Relaxed structures from a DFT study of gaseous HNCO; name: isocyanic acid

They can include metastable forms and fragments. An ion may have rearranged or come apart. Learned potentials proposed many of the starting structures.

The neutral form of the molecule with SMILES O=C=N (1 C, 1 H, 1 N and 1 O atoms, singlet), relaxed in ωB97X-D3(BJ):
4
pbc="F F F"
O 1.56 -0.173 0.488
C 0.472 0.031 0.134
N -0.624 0.379 -0.247
H -1.407 -0.238 -0.376

The cation of the molecule with SMILES O=C=N (1 C, 1 H, 1 N and 1 O atoms, charge +1, doublet), relaxed in ωB97X-D3(BJ):
4
pbc="F F F"
O 1.596 -0.261 0.304
C 0.519 -0.017 0.062
N -0.63 0.41 -0.286
H -1.485 -0.131 -0.08

The anion of the molecule with SMILES O=C=N (1 C, 1 H, 1 N and 1 O atoms, charge -1, doublet), relaxed in ωB97X-D3(BJ):
4
pbc="F F F"
O 1.635 0.029 0.176
C 0.434 -0.214 0.179
N -0.628 0.371 -0.297
H -1.441 -0.186 -0.059
